Relaxed crystal structures

HfTi2Tc (Immm), relaxed in r2SCAN:
{"group": "Immm", "cell": {"a": 3.2, "b": 4.647, "c": 9.363}, "sites": [["Hf", "2a", 0, 0, 0], ["Ti", "4j", 0.5, 0, 0.2816], ["Tc", "2c", 0.5, 0.5, 0]]}
